Relaxed crystal structures

Zr(HPO3)2 (P-3m1), relaxed in r2SCAN+D4:
{"group": "P-3m1", "cell": {"a": 5.462, "c": 5.345}, "sites": [["Zr", "1a", 0, 0, 0], ["H", "2d", "1/3", "2/3", 0.4347], ["P", "2d", "1/3", "2/3", 0.6954], ["O", "6i", 0.1795, 0.8205, 0.7786]]}

Cu2ZrCl6 (P1), relaxed in r2SCAN+D4:
{"group": "P1", "cell": {"a": 6.022, "b": 10.889, "c": 10.958, "alpha": 60.66, "beta": 88.98, "gamma": 89.83}, "sites": [["Cu", "1a", 0, 0, 0], ["Cu", "1a", 0.0096, 0.3555, 0.3515], ["Cu", "1a", 0.0136, 0.0635, 0.3527], ["Cu", "1a", 0.1739, 0.8309, 0.8379], ["Cu", "1a", 0.4958, 0.4924, 0.4962], ["Cu", "1a", 0.6926, 0.6929, 0.6839], ["Zr", "1a", 0.1025, 0.5887, 0.5928], ["Zr", "1a", 0.571, 0.9237, 0.9281], ["Zr", "1a", 0.609, 0.259, 0.2479], ["Cl", "1a", 0.3172, 0.7043, 0.7035], ["Cl", "1a", 0.3305, 0.3753, 0.7076], ["Cl", "1a", 0.3393, 0.7044, 0.3778], ["Cl", "1a", 0.3413, 0.7044, 0.0404], ["Cl", "1a", 0.3451, 0.037, 0.7115], ["Cl", "1a", 0.349, 0.0335, 0.0389], ["Cl", "1a", 0.3635, 0.3568, 0.0592], ["Cl", "1a", 0.3804, 0.3659, 0.3747], ["Cl", "1a", 0.3818, 0.0376, 0.3749], ["Cl", "1a", 0.8073, 0.8109, 0.8116], ["Cl", "1a", 0.8118, 0.8052, 0.1374], ["Cl", "1a", 0.8154, 0.1374, 0.8088], ["Cl", "1a", 0.8343, 0.145, 0.4821], ["Cl", "1a", 0.847, 0.4719, 0.1449], ["Cl", "1a", 0.8524, 0.1482, 0.1443], ["Cl", "1a", 0.8482, 0.4802, 0.7994], ["Cl", "1a", 0.8676, 0.812, 0.4727], ["Cl", "1a", 0.8726, 0.4821, 0.4769]]}

ZrMo2O8 (C2/m), relaxed in r2SCAN+D4:
{"group": "C2/m", "cell": {"a": 10.078, "b": 5.942, "c": 5.804, "beta": 92.04}, "sites": [["Zr", "2a", 0, 0, 0], ["Mo", "4i", 0.3356, 0, 0.3008], ["O", "4i", 0.1612, 0, 0.2359], ["O", "4i", 0.3582, 0, 0.5926], ["O", "8j", 0.0948, 0.2496, 0.8163]]}

ZrH2As2O6 (P-3m1), relaxed in r2SCAN+D4:
{"group": "P-3m1", "cell": {"a": 5.673, "c": 5.315}, "sites": [["Zr", "1a", 0, 0, 0], ["H", "2d", "1/3", "2/3", 0.3969], ["As", "2d", "1/3", "2/3", 0.6781], ["O", "6i", 0.1717, 0.8283, 0.775]]}
